Relaxed surfaces of Na2Y2B2TeO10 (P21/c)

Miller indices refer to the conventional cell with roughly a = 6.3 Å, b = 9.9 Å, c = 6.8 Å, beta = 104.0°. A slab's termination, or an adsorbate's site, needn't be the most stable one. Unless it was free, the lattice is the bulk crystal's, which may come from another functional.

A (010) slab (8 B, 8 Na, 40 O, 4 Te and 8 Y atoms), relaxed in r2SCAN+rVV10:
68
Lattice="6.2652 0 0 -1.6589 6.5105 0 0 0 33.7227" pbc="T T F"
O 1.67 6.245 7.618
O -0.427 2.014 7.941
Y 3.787 6.351 8.002
Na 2.083 2.133 8.275
O 4.174 4.195 8.301
B 0.69 5.686 8.358
O 0.777 4.321 8.708
O -0.365 6.436 8.811
Te -0.801 3.249 9.311
O 3.889 2.186 9.974
O 4.95 0.027 10.107
B 3.918 0.874 10.468
O 0.414 2.373 10.523
Na 2.599 4.209 10.49
O -1.109 4.407 10.839
Y 0.775 0.151 11.105
O 2.917 0.449 11.245
O 2.086 3.627 12.626
Y -0.091 3.402 12.676
O 5.908 1.146 12.892
O -0.441 5.624 13.234
Na 3.404 1.077 13.366
B 3.097 4.088 13.381
O 4.153 3.31 13.765
O 3.036 5.439 13.8
Te 6.256 0.001 14.383
O 1.547 1.075 14.977
O 0.429 3.205 14.965
B 1.482 2.436 15.367
O 5.016 0.885 15.523
Na 1.198 5.409 15.478
O -1.313 5.37 15.872
Y 4.675 3.113 16.029
O 2.493 2.911 16.117
O 1.664 6.166 17.606
Y 3.846 6.368 17.693
O -0.484 2.115 17.85
Na 2.028 2.154 18.245
O 4.186 4.14 18.2
B 0.652 5.691 18.355
O 0.718 4.33 18.746
O -0.401 6.461 18.757
Te 5.426 3.257 19.339
O 3.865 2.184 19.922
O 4.983 0.055 19.958
B 3.926 0.833 20.342
Na 2.575 4.332 20.357
O 0.389 2.369 20.488
O 5.078 4.401 20.831
Y 0.739 0.146 21.047
O 2.915 0.372 21.097
O 2.087 3.704 22.477
Y -0.055 3.406 22.617
O -0.28 1.152 22.884
Na 3.429 0.953 23.232
O -0.416 5.628 23.2
B 3.088 4.129 23.255
O 4.12 3.283 23.616
O 3.059 5.441 23.749
Te -1.63 6.504 24.412
O 0.465 3.181 24.911
O 1.607 1.066 25.014
O 5.003 0.939 25.422
B 1.519 2.431 25.365
Na 1.253 5.388 25.447
Y 4.616 3.096 25.721
O -1.257 5.269 25.782
O 2.499 2.99 26.105

A (100) slab (8 B, 8 Na, 40 O, 4 Te and 8 Y atoms), relaxed in r2SCAN+rVV10:
68
Lattice="6.7185 0 0 0 9.9426 0 0 0 27.6573" pbc="T T F"
O 1.055 6.536 7.599
O 4.414 8.378 7.599
Na 5.522 6.499 7.874
Na 2.162 8.415 7.874
B 1.345 5.844 8.668
B 4.704 9.07 8.668
O 2.711 5.573 9.019
O 6.07 9.341 9.019
O 0.364 5.353 9.55
O 3.723 9.561 9.55
O 1.145 1.263 9.886
O 4.505 3.709 9.886
Y 3.366 1.675 10.252
Y 0.007 3.297 10.252
Te 3.361 4.997 10.74
O 4.596 6.442 10.716
O 1.237 8.472 10.716
Te 0.002 9.917 10.74
O 5.504 1.455 10.915
O 2.145 3.516 10.915
Y 6.715 6.63 11.494
Y 3.355 8.284 11.494
O 2.221 6.153 11.738
O 5.58 8.761 11.738
O 2.993 0.63 12.117
O 6.352 4.341 12.117
O 0.635 0.556 12.565
O 3.995 4.416 12.565
B 1.923 0.995 12.908
B 5.282 3.976 12.908
Na 5.04 1.067 13.355
Na 1.681 3.905 13.355
O 6.454 6.732 13.66
O 3.094 8.182 13.66
O 2.077 1.761 13.997
O 5.436 3.21 13.997
Na 3.491 6.038 14.303
Na 0.131 8.876 14.303
B 6.608 5.966 14.749
B 3.248 8.948 14.749
O 1.177 5.527 15.092
O 4.536 9.387 15.092
O 5.538 5.601 15.54
O 2.179 9.313 15.54
O 6.31 1.182 15.919
O 2.951 3.789 15.919
Y 1.816 1.658 16.164
Y 5.175 3.313 16.164
O 3.027 6.427 16.743
O 6.386 8.487 16.743
Te 5.17 0.026 16.917
O 3.934 1.471 16.941
O 0.575 3.501 16.941
Te 1.81 4.945 16.917
Y 5.165 6.646 17.406
Y 1.806 8.268 17.406
O 0.667 6.234 17.771
O 4.026 8.68 17.771
O 1.448 0.381 18.107
O 4.807 4.59 18.107
O 5.82 0.602 18.639
O 2.461 4.37 18.639
B 0.468 0.873 18.989
B 3.827 4.098 18.989
Na 3.009 1.528 19.783
Na 6.368 3.444 19.783
O 0.758 1.564 20.058
O 4.117 3.407 20.058

A (010) slab (12 B, 12 Na, 60 O, 6 Te and 12 Y atoms), relaxed in r2SCAN+rVV10 with the first 40 atoms held:
102
Lattice="6.2652 0 0 -1.6589 6.5105 0 0 0 43.6654" pbc="T T F"
O -1.306 5.365 15.864
Y 4.683 3.105 16.038
O 2.505 2.898 16.13
O 1.676 6.153 17.593
Y 3.854 6.361 17.685
O -0.477 2.109 17.859
O 4.2 4.136 18.201
Na 2.037 2.178 18.261
B 0.667 5.685 18.348
O -0.385 6.461 18.747
O 0.73 4.329 18.755
Te -0.829 3.255 19.347
O 4.991 0.049 19.947
O 3.877 2.181 19.939
B 3.939 0.826 20.346
Na 2.569 4.332 20.433
O 0.406 2.374 20.493
O 5.083 4.401 20.835
Y 0.753 0.15 21.009
O 2.931 0.357 21.101
O 2.101 3.612 22.564
Y -0.077 3.405 22.656
O 5.913 1.146 22.83
Na 3.398 1.077 23.232
O -0.424 5.63 23.172
B 3.109 4.081 23.32
O 4.162 3.304 23.718
O 3.047 5.436 23.726
Te 0 0 24.318
O 1.559 1.074 24.911
O 0.445 3.206 24.918
B 1.497 2.429 25.317
Na 1.208 5.434 25.405
O 5.03 0.881 25.465
O -1.306 5.365 25.806
Y 4.683 3.105 25.98
O 2.505 2.898 26.073
O 1.676 6.153 27.535
Y 3.854 6.361 27.628
O -0.477 2.109 27.802
O 1.68 6.24 7.616
O -0.417 2.01 7.942
Y 3.797 6.347 8.002
Na 2.09 2.131 8.276
O 4.184 4.191 8.301
B 0.7 5.682 8.357
O 0.788 4.318 8.71
O -0.354 6.433 8.811
Te -0.791 3.245 9.312
O 3.899 2.183 9.975
O 4.96 0.024 10.106
B 3.928 0.87 10.468
O 0.424 2.37 10.524
Na 2.61 4.206 10.492
O -1.099 4.403 10.84
Y 0.785 0.148 11.104
O 2.927 0.445 11.245
O 2.097 3.621 12.628
Y -0.081 3.399 12.68
O 5.916 1.144 12.89
O -0.43 5.622 13.232
Na 3.411 1.079 13.364
B 3.107 4.085 13.383
O 4.163 3.308 13.77
O 3.044 5.438 13.797
Te 4.606 6.51 14.38
O 1.557 1.071 14.976
O 0.442 3.202 14.973
B 1.493 2.43 15.375
O 5.027 0.883 15.522
Na 1.201 5.411 15.469
O 4.198 4.138 28.143
Na 2.031 2.155 28.197
B 0.664 5.685 28.29
O 0.728 4.326 28.689
O -0.387 6.457 28.693
Te 5.435 3.254 29.285
O 4.993 0.053 29.896
O 3.874 2.182 29.868
B 3.936 0.83 30.282
Na 2.582 4.334 30.301
O 0.399 2.367 30.433
O 5.087 4.399 30.775
Y 0.749 0.144 30.985
O 2.926 0.366 31.037
O 2.097 3.7 32.421
Y -0.045 3.403 32.562
O -0.27 1.148 32.825
O -0.405 5.625 33.141
Na 3.439 0.95 33.173
B 3.099 4.126 33.198
O 4.13 3.279 33.559
O 3.07 5.438 33.691
Te -1.621 6.501 34.353
O 0.475 3.178 34.854
O 1.617 1.062 34.955
B 1.529 2.427 35.308
O 5.014 0.936 35.364
Na 1.26 5.386 35.39
Y 4.626 3.092 35.664
O -1.247 5.265 35.723
O 2.509 2.985 36.049
